Relaxed structures: R-3 In6WO12(12-3-1) on I-42d AgAlS2(110)

1 cell of In6WO12(12-3-1) on 2 of AgAlS2(110), with [1-10-1] along [1-11]; the film is strained by +4.7% and −0.1% in the plane and −2.4% along its normal. The learned potential PET-MAD placed the film on the substrate, for up to three pairs of terminations. DFT then relaxed up to 6 Å on each side of the interface, with the rest of the substrate held and the rest of the film rigid, and the same atoms of each slab alone.

The interface (18 Ag, 18 Al, 42 In, 84 O, 36 S and 7 W atoms), relaxed in r2SCAN+rVV10:
205
Lattice="6.5342 0 0 -3.0976 12.696 0 0 0 51.84" pbc="T T F"
S 4.639 3.828 6.794
S 3.09 10.176 6.794
S 2.456 0.876 7.458
S 0.907 7.224 7.458
Al 2.968 2.999 7.837
Ag -1.298 5.989 7.775
Al 1.419 9.347 7.837
Ag -2.847 12.337 7.775
Ag 5.514 3.275 9.094
Ag 3.965 9.623 9.094
S 1.521 4.042 9.176
S -0.028 10.39 9.176
Al 1.729 6.293 9.316
Al 0.18 12.641 9.316
S 5.388 0.724 9.565
S 3.84 7.072 9.565
S 2.159 0.625 11.173
S 0.61 6.973 11.173
Al 0.005 0.001 11.358
Ag 2.505 3.14 11.369
Al -1.544 6.349 11.358
Ag 0.956 9.488 11.369
S 4.874 4.096 11.492
S 3.325 10.443 11.492
S 5.634 0.933 13.19
S 4.085 7.281 13.19
Ag 3.267 0 13.367
Al -0.774 3.174 13.367
Ag 1.718 6.348 13.367
Al -2.323 9.522 13.367
S 1.372 3.828 13.545
S -0.176 10.175 13.545
S 4.639 3.828 15.207
S 3.091 10.175 15.207
Ag 0 0 15.385
Al 2.493 3.174 15.385
Ag -1.549 6.348 15.385
Al 0.944 9.522 15.385
S 2.367 0.933 15.563
S 0.818 7.281 15.563
S 1.592 4.107 17.225
S 0.043 10.455 17.225
Al 3.267 0 17.403
Ag -0.774 3.174 17.403
Al 1.718 6.348 17.403
Ag -2.323 9.522 17.403
S 5.414 0.654 17.581
S 3.865 7.002 17.581
S 0.563 7.058 19.182
S 2.184 0.564 19.308
Ag 1.146 9.573 19.329
Ag 2.402 3.041 19.361
Al 4.971 6.335 19.412
Al -0.004 0.015 19.466
S 4.701 4.104 19.518
S 3.488 10.461 19.743
Ag 1.771 6.328 21.235
S 5.587 0.938 21.318
S 1.091 3.854 21.336
S 4.162 7.289 21.285
Al 5.473 3.221 21.445
Al -2.029 9.509 21.554
Ag 0.166 12.605 21.598
S 0.156 10.053 21.666
Ag -0.891 6.25 23.059
Al 2.098 3.297 23.226
S 4.266 4.035 23.181
Al 1.368 9.132 23.372
Ag -2.905 12.598 23.385
S 3.482 10.048 23.527
S 2.397 1.096 23.661
S 1.427 6.906 23.701
O 1.02 3.918 24.449
O 0.683 9.517 24.901
O -1.702 7.316 25.549
O 5.022 0.181 25.571
O 5.262 3.127 25.868
In 3.492 1.716 25.96
In 0.377 7.529 26.01
In 0.889 11.092 26.142
O 1.221 1.935 26.245
W 0.403 3.638 26.183
In 3.731 5.676 26.193
In 0.42 0.002 26.357
In 3.916 8.938 26.5
O 2.586 4.027 26.59
O 0.108 5.44 26.624
O 2.344 7.419 26.826
O -0.603 12.35 26.777
O 2.895 10.716 26.948
O -0.44 9.407 27.165
O 3.766 1.874 28.026
O 0.257 3.357 28.162
O 4.127 5.601 28.283
O 0.387 0.246 28.488
O 4.029 8.784 28.648
O -0.008 7.332 28.74
In 2.861 3.699 28.782
In 2.647 7.066 28.894
In 2.523 0.266 28.959
In -0.459 5.19 29.077
W -0.455 9.092 29.088
In 3.099 10.975 29.124
In 5.642 1.769 29.205
O -1.157 10.885 29.409
O 1.293 9.599 29.462
O 1.664 5.246 29.63
O 1.386 12.563 29.678
O 4.75 3.542 29.994
O 2.002 2.161 30.08
O 2.751 7.365 30.904
O -0.935 8.717 30.853
O 3.087 10.964 31.225
O -0.278 1.357 31.342
O -0.602 5.705 31.266
O 2.187 0.014 31.567
In 1.881 9.13 31.716
In 1.486 5.672 31.81
In 1.51 12.506 31.757
W 1.548 1.801 31.889
In 5.026 3.789 32.02
In -1.488 10.626 31.966
In 4.651 7.166 32.062
O 0.908 3.588 32.212
O 3.371 2.246 32.435
O 0.6 10.592 32.511
O 3.445 5.333 32.552
O 0.932 7.58 32.924
O 3.781 8.932 32.872
O 1.129 1.434 33.718
O 4.815 0.082 33.77
O 5.151 3.681 34.09
O -1.636 11.118 34.131
O -1.312 6.77 34.207
O 1.153 5.427 34.432
In 3.945 1.848 34.582
In 3.574 5.224 34.622
In 0.452 11.085 34.676
In 0.576 3.343 34.831
W 0.515 7.214 34.754
In 3.992 9.202 34.885
In -2.916 12.579 34.927
O -0.126 9.002 35.077
O 2.337 7.659 35.3
O 2.664 3.309 35.376
O 2.411 10.746 35.417
O 5.845 1.649 35.737
O 2.996 0.297 35.789
O 3.781 5.495 36.635
O 0.096 6.847 36.584
O 0.428 3.836 36.996
O 4.118 9.094 36.955
O -2.345 12.184 37.072
O 0.119 10.84 37.297
In 2.911 7.261 37.447
In 2.516 3.802 37.541
In 2.54 10.637 37.487
W -0.519 12.627 37.619
In 6.056 1.919 37.75
In -0.458 8.756 37.696
In -0.852 5.296 37.792
O 1.938 1.719 37.942
O 4.402 0.376 38.165
O 1.631 8.722 38.241
O 4.475 3.464 38.282
O -1.723 7.063 38.602
O 1.962 5.71 38.654
O -0.975 12.266 39.422
O 2.732 10.912 39.52
O -0.398 1.88 39.85
O -0.6 9.19 39.875
O -0.233 4.865 40.003
O 2.219 3.511 40.06
In 1.858 12.638 40.303
In 4.456 3.422 40.387
W 1.517 5.295 40.447
In 1.452 9.308 40.484
In 1.565 1.477 40.551
In -1.684 7.402 40.577
In -1.771 10.746 40.746
O 3.605 5.608 40.949
O 1.165 7.069 40.895
O 3.674 1.407 41.052
O 3.455 8.912 41.075
O -2.757 12.55 41.433
O 0.646 11.13 41.521
O 1.368 4.828 42.273
O 4.598 3.549 42.532
O -1.243 7.388 42.619
O 1.613 2.003 42.864
O 1.288 9.009 42.862
O -1.688 10.453 42.989
In 4.19 5.569 43.087
In 3.721 1.595 43.167
In 0.758 6.865 43.21
In 3.548 8.813 43.181
In 0.09 3.379 43.379
In -2.515 12.634 43.481
W 0.565 10.761 43.582
O 2.791 6.936 43.847
O -0.319 12.492 43.843
O 2.217 11.373 43.945
O 5.69 1.508 43.96
O -0.463 5.27 44.142
O 0.069 9.942 45.01

The strained slab of R-3 In6WO12(12-3-1) alone (42 In, 84 O and 7 W atoms), relaxed in r2SCAN+rVV10:
133
Lattice="6.5342 0 0 -3.0976 12.696 0 0 0 33.6" pbc="T T F"
O 0.977 4.541 6.598
O 1.493 9.162 7.407
O 4.966 0.231 7.602
O 5.351 3.051 7.582
O 1.345 1.938 7.702
O -1.76 7.5 7.701
W 0.46 3.661 7.986
In 3.545 1.8 8.071
In 0.938 11.05 8.169
In 0.272 7.562 8.334
In 0.402 0.137 8.381
In 4.02 5.62 8.376
In 3.373 8.857 8.455
O 2.743 3.958 8.571
O -0.276 5.421 8.709
O -0.591 12.418 8.683
O 2.273 7.037 8.919
O 2.965 10.88 9.013
O -0.342 9.606 9.268
O 0.375 3.3 10.013
O 3.792 1.872 10.116
O 0.451 0.328 10.492
O 4.1 5.535 10.481
O 3.961 8.81 10.591
O -0.104 7.366 10.651
In 2.822 3.688 10.811
In 2.558 0.253 10.99
In 2.681 7.033 10.964
In -0.429 5.138 11.062
W -0.498 9.141 11.092
In 5.702 1.787 11.243
In 3.097 11.002 11.153
O 1.258 9.58 11.544
O -1.2 10.919 11.482
O 1.623 5.23 11.673
O 1.422 12.545 11.697
O 4.83 3.518 12.02
O 2 2.167 12.115
O 2.75 7.367 12.938
O -0.935 8.72 12.887
O -0.602 5.708 13.3
O 3.087 10.966 13.259
O -0.278 1.36 13.376
O 2.186 0.016 13.601
In 1.486 5.675 13.845
In 1.881 9.133 13.751
In 1.51 12.509 13.791
W 1.548 1.803 13.923
In -1.488 10.628 14
In 5.025 3.792 14.054
In 4.651 7.169 14.096
O 0.907 3.591 14.246
O 3.371 2.249 14.469
O 0.6 10.595 14.545
O 3.445 5.336 14.586
O 3.781 8.935 14.906
O 0.932 7.583 14.958
O 4.814 0.085 15.804
O 1.129 1.437 15.752
O 5.151 3.684 16.124
O -1.312 6.773 16.241
O -1.636 11.121 16.165
O 1.153 5.429 16.466
In 3.945 1.85 16.616
In 3.574 5.226 16.656
In 0.452 11.088 16.71
W 0.515 7.216 16.788
In 0.576 3.345 16.865
In 3.992 9.205 16.919
In -2.917 12.582 16.961
O -0.126 9.004 17.111
O 2.337 7.662 17.334
O 2.664 3.312 17.41
O 2.411 10.749 17.451
O 2.996 0.3 17.823
O 5.845 1.652 17.771
O 0.096 6.85 18.618
O 3.781 5.498 18.669
O 0.428 3.838 19.03
O 4.117 9.097 18.989
O -2.345 12.186 19.106
O 0.119 10.843 19.331
In 2.911 7.264 19.481
In 2.54 10.639 19.521
In 2.516 3.805 19.575
In -0.458 8.759 19.73
W -0.519 12.63 19.654
In 6.056 1.922 19.784
In -0.853 5.299 19.826
O 1.938 1.722 19.976
O 4.401 0.379 20.2
O 4.475 3.466 20.316
O 1.63 8.725 20.275
O -1.723 7.066 20.637
O 1.962 5.713 20.688
O -0.976 12.269 21.456
O 2.732 10.915 21.555
O -0.399 1.883 21.884
O -0.6 9.193 21.909
O -0.234 4.868 22.038
O 2.219 3.514 22.094
In 1.858 12.64 22.337
In 4.456 3.425 22.421
W 1.517 5.298 22.482
In 1.452 9.311 22.518
In 1.565 1.48 22.585
In -1.684 7.405 22.611
In -1.771 10.749 22.78
O 1.165 7.072 22.929
O 3.605 5.611 22.983
O 3.674 1.409 23.086
O 3.454 8.915 23.109
O -2.757 12.553 23.467
O 0.646 11.133 23.555
O 1.368 4.831 24.307
O 4.598 3.552 24.567
O -1.243 7.391 24.654
O 1.613 2.006 24.898
O 1.288 9.012 24.896
O -1.688 10.456 25.024
In 4.19 5.572 25.121
In 3.721 1.598 25.201
In 0.758 6.868 25.244
In 3.547 8.815 25.215
In 0.09 3.382 25.413
In -2.516 12.637 25.515
W 0.565 10.763 25.616
O 2.791 6.939 25.881
O -0.319 12.495 25.877
O 5.69 1.51 25.995
O 2.217 11.375 25.979
O -0.463 5.273 26.176
O 0.068 9.945 27.044

The interface (18 Ag, 18 Al, 42 In, 84 O, 36 S and 7 W atoms), relaxed in r2SCAN+rVV10:
205
Lattice="6.5342 0 0 -3.0976 12.696 0 0 0 51.2" pbc="T T F"
S 4.639 3.828 6.659
S 3.09 10.176 6.659
S 2.456 0.876 7.322
S 0.907 7.224 7.322
Ag -1.298 5.989 7.639
Ag -2.847 12.337 7.639
Al 2.968 2.999 7.702
Al 1.419 9.347 7.702
Ag 5.514 3.275 8.958
S 1.521 4.042 9.041
Ag 3.965 9.623 8.958
S -0.028 10.39 9.041
Al 1.729 6.293 9.18
Al 0.18 12.641 9.18
S 5.388 0.724 9.43
S 3.84 7.072 9.43
S 2.159 0.625 11.037
S 0.61 6.973 11.037
Al 0.005 0.001 11.223
Ag 2.505 3.14 11.233
Al -1.544 6.349 11.223
Ag 0.956 9.488 11.233
S 4.874 4.096 11.357
S 3.325 10.443 11.357
S 5.634 0.933 13.054
S 4.085 7.281 13.054
Ag 3.267 0 13.232
Al -0.774 3.174 13.232
Ag 1.718 6.348 13.232
Al -2.323 9.522 13.232
S 1.372 3.828 13.41
S -0.176 10.175 13.41
S 4.639 3.828 15.072
S 3.091 10.175 15.072
Ag 0 0 15.25
Al 2.493 3.174 15.25
Ag -1.549 6.348 15.25
Al 0.944 9.522 15.25
S 2.367 0.933 15.428
S 0.818 7.281 15.428
S 1.592 4.107 17.09
S 0.043 10.455 17.09
Al 3.267 0 17.268
Ag -0.774 3.174 17.268
Al 1.718 6.348 17.268
Ag -2.323 9.522 17.268
S 5.414 0.654 17.446
S 3.865 7.002 17.446
S 2.131 0.647 19.142
S 0.611 7.038 19.097
Ag 2.444 3.171 19.323
Al -1.531 6.356 19.276
Ag 1.047 9.548 19.263
Al 3.429 12.654 19.265
S 4.822 4.122 19.427
S 3.435 10.414 19.569
S 5.371 0.929 20.947
S 4.195 7.288 21.159
Al 5.7 3.145 21.261
Ag 1.806 6.398 21.256
Al -2.045 9.516 21.377
S 1.291 3.896 21.489
S 0.046 10.378 21.488
Ag 2.912 0.222 21.667
Ag 3.439 12.43 22.716
Ag -1.207 5.998 23.019
S 4.606 3.57 23.128
Al 1.192 9.639 23.305
Al 2.38 3.297 23.373
S 0.9 7.478 23.369
S 3.472 10.061 23.353
S 1.757 1.121 23.785
O 0.66 10.371 24.808
O 2.284 4.105 24.906
O -0.605 5.789 25.328
O 3.757 0.594 25.795
O 5.744 2.39 25.865
In 0.823 7.306 25.873
O 2.868 7.906 25.912
O 2.753 11.528 25.925
In 0.574 0.812 26.035
In 0.439 4.081 26.035
In 4.04 9.687 26.139
W 0.866 11.619 26.191
In 3.725 2.812 26.285
In 4.191 6.373 26.426
O -1.007 11.212 26.641
O -0.971 8.128 26.771
O 1.734 2.525 26.943
O 4.628 4.496 27.212
O 1.422 5.659 27.233
O 1.166 11.571 28.016
O 0.507 0.442 28.078
O 3.728 9.657 28.286
O 3.963 2.127 28.504
O 3.56 6.697 28.572
O 1.083 7.88 28.761
In -1.211 8.132 28.915
In -1.656 11.434 28.877
In 1.87 2.177 29.028
W 1.817 6.085 29.066
In 4.859 4.061 29.196
In 1.806 9.855 29.218
In 5.244 0.695 29.254
O 2.434 4.316 29.412
O -0.05 5.633 29.584
O -0.09 2.542 29.741
O -0.365 10.002 29.715
O 2.391 0.279 30.102
O 2.965 11.614 30.062
O 2.198 6.439 30.901
O -1.487 7.791 30.953
O 4.711 4.192 31.273
O 1.866 9.45 31.314
O 4.639 1.102 31.39
O 2.175 2.446 31.615
In -0.246 2.649 31.805
In -0.617 6.025 31.765
W 2.813 0.659 31.937
In -0.222 9.484 31.859
In 2.752 4.53 32.014
In 3.146 7.99 32.11
In 2.772 11.367 32.068
O 0.356 11.567 32.26
O 0.99 0.214 32.483
O 0.664 4.564 32.559
O -2.181 9.822 32.6
O 4.017 6.223 32.92
O 0.332 7.575 32.972
O 3.232 1.026 33.767
O -0.454 2.378 33.818
O 2.647 11.475 34.138
O 2.899 4.037 34.179
O 2.575 8.385 34.255
O 0.111 9.729 34.48
In 0.416 0.612 34.63
In 0.811 4.071 34.724
In -2.31 9.932 34.67
W 0.749 7.942 34.803
In 3.806 5.954 34.933
In 0.688 11.813 34.879
In 4.18 2.576 34.975
O 1.39 6.154 35.125
O -1.074 7.497 35.349
O -1.4 11.847 35.424
O 5.386 4.409 35.465
O 5.05 0.81 35.786
O 1.365 2.162 35.837
O 1.168 8.308 36.632
O 4.017 9.661 36.683
O 3.68 6.062 37.003
O 0.835 11.32 37.044
O 3.609 2.972 37.12
O 1.144 4.316 37.345
In 5.258 4.519 37.535
In -1.648 7.895 37.495
In -1.253 11.354 37.589
W 1.782 2.529 37.668
In 1.721 6.4 37.744
In 4.839 0.54 37.798
In 2.116 9.859 37.84
O 2.423 0.741 37.99
O -0.04 2.083 38.214
O -0.367 6.433 38.289
O 3.322 11.692 38.33
O 2.986 8.093 38.651
O -0.699 9.445 38.702
O 2.191 2.933 39.511
O 5.128 4.262 39.572
O 4.628 0.651 39.861
O 1.848 5.971 39.952
O 1.588 10.08 39.969
O -0.83 11.642 40.185
In 5.874 2.451 40.339
In -0.251 6.023 40.385
In 2.931 11.748 40.431
W -0.497 9.871 40.55
In 2.524 8.072 40.646
In 2.684 1.067 40.68
In 3.194 4.527 40.73
O -2.191 9.415 41.008
O 0.271 8.013 41.072
O 0.559 0.993 41.172
O 4.369 6.339 41.163
O 4.05 2.712 41.493
O 0.469 4.165 41.663
O 0.104 10.267 42.263
O 2.776 11.467 42.455
O 2.696 0.707 42.839
O 2.537 8.081 42.761
O 2.898 4.78 42.973
In 3.95 6.55 43.195
In 0.573 0.347 43.35
In 0.538 8.432 43.441
In 3.831 2.493 43.547
W 0.725 4.333 43.463
In 3.623 9.857 43.66
In 0.753 11.758 43.678
O 0.693 6.077 43.894
O -1.495 8.148 43.932
O -0.928 3.853 43.987
O 5.13 0.869 44.078
O 1.691 2.941 44.188
O -1.57 11.381 44.252
O 1.609 9.967 44.517

The strained slab of R-3 In6WO12(12-3-1) alone (42 In, 84 O and 7 W atoms), relaxed in r2SCAN+rVV10:
133
Lattice="6.5342 0 0 -3.0976 12.696 0 0 0 33.6" pbc="T T F"
O -0.119 5.914 7.094
O 3.071 4.499 7.349
O 2.903 0.257 7.443
O -0.545 2.316 7.531
O 2.424 12.028 7.637
O 2.989 7.737 7.684
O 0.802 9.8 7.728
In 0.739 4.126 7.929
In 4.397 6.022 7.955
In 0.758 0.7 8.06
In 0.955 7.454 8.16
W 0.767 11.548 8.151
In 4.017 2.837 8.254
In 4.081 9.332 8.407
O -1.398 11.099 8.635
O 1.888 2.491 8.777
O -1.041 7.802 8.85
O 5.255 4.416 9.153
O 1.4 5.613 9.337
O 1.016 11.723 9.947
O 0.535 0.476 10.114
O 4.029 2.191 10.432
O 3.665 9.539 10.436
O 1.22 7.868 10.542
O 3.682 6.473 10.595
In 1.906 2.126 10.927
In -1.697 11.359 10.874
In -1.035 7.82 10.958
W 1.983 6.013 11.051
In 5.084 4.137 11.169
In 1.747 9.858 11.215
In 5.249 0.736 11.264
O 2.334 4.24 11.425
O -0.09 5.797 11.631
O -0.037 2.542 11.743
O -0.351 9.919 11.659
O 2.903 11.62 12.03
O 2.399 0.26 12.091
O 2.193 6.44 12.901
O -1.492 7.792 12.952
O 4.705 4.193 13.272
O 1.861 9.451 13.313
O 4.634 1.103 13.39
O 2.17 2.447 13.614
In -0.251 2.65 13.804
In -0.623 6.026 13.764
W 2.808 0.66 13.937
In -0.227 9.485 13.858
In 2.747 4.531 14.013
In 3.141 7.99 14.109
In 2.767 11.367 14.067
O 0.351 11.568 14.259
O 0.985 0.215 14.483
O 0.658 4.564 14.558
O -2.187 9.823 14.599
O 4.012 6.224 14.92
O 0.327 7.576 14.972
O 3.227 1.027 15.766
O -0.459 2.379 15.817
O 2.641 11.476 16.137
O 2.894 4.038 16.179
O 2.57 8.386 16.255
O 0.105 9.73 16.48
In 0.411 0.613 16.629
In 0.806 4.072 16.723
In -2.316 9.933 16.669
W 0.744 7.943 16.802
In 3.801 5.954 16.932
In 0.683 11.814 16.878
In 4.175 2.577 16.974
O 1.384 6.155 17.125
O -1.079 7.497 17.348
O -1.406 11.847 17.423
O 5.381 4.41 17.464
O 5.045 0.811 17.785
O 1.36 2.163 17.837
O 1.163 8.309 18.631
O 4.012 9.662 18.682
O 3.675 6.063 19.002
O 0.83 11.321 19.044
O 3.604 2.973 19.12
O 1.139 4.317 19.345
In 5.252 4.52 19.534
In -1.653 7.896 19.494
In -1.258 11.354 19.588
W 1.777 2.53 19.667
In 1.716 6.401 19.744
In 4.834 0.541 19.797
In 2.111 9.86 19.84
O 2.418 0.742 19.99
O -0.045 2.084 20.213
O -0.372 6.434 20.288
O 3.317 11.693 20.329
O 2.981 8.094 20.65
O -0.704 9.446 20.702
O 2.186 2.933 21.51
O 5.122 4.263 21.572
O 4.623 0.652 21.86
O 1.843 5.972 21.952
O 1.583 10.081 21.968
O -0.836 11.643 22.185
In 5.869 2.452 22.338
In -0.256 6.024 22.384
In 2.926 11.749 22.431
W -0.502 9.872 22.549
In 2.519 8.073 22.645
In 2.679 1.068 22.679
In 3.189 4.527 22.729
O -2.196 9.416 23.008
O 0.266 8.014 23.072
O 0.554 0.994 23.171
O 4.364 6.34 23.162
O 4.045 2.713 23.492
O 0.464 4.165 23.663
O 0.099 10.268 24.262
O 2.771 11.468 24.454
O 2.691 0.707 24.838
O 2.531 8.082 24.761
O 2.893 4.781 24.972
In 3.945 6.551 25.195
In 0.568 0.348 25.35
In 0.533 8.433 25.441
In 3.826 2.493 25.547
W 0.72 4.334 25.462
In 3.618 9.858 25.659
In 0.748 11.759 25.678
O 0.688 6.078 25.893
O -1.5 8.149 25.931
O -0.934 3.854 25.986
O 5.125 0.87 26.077
O 1.686 2.942 26.187
O -1.575 11.382 26.251
O 1.604 9.968 26.516
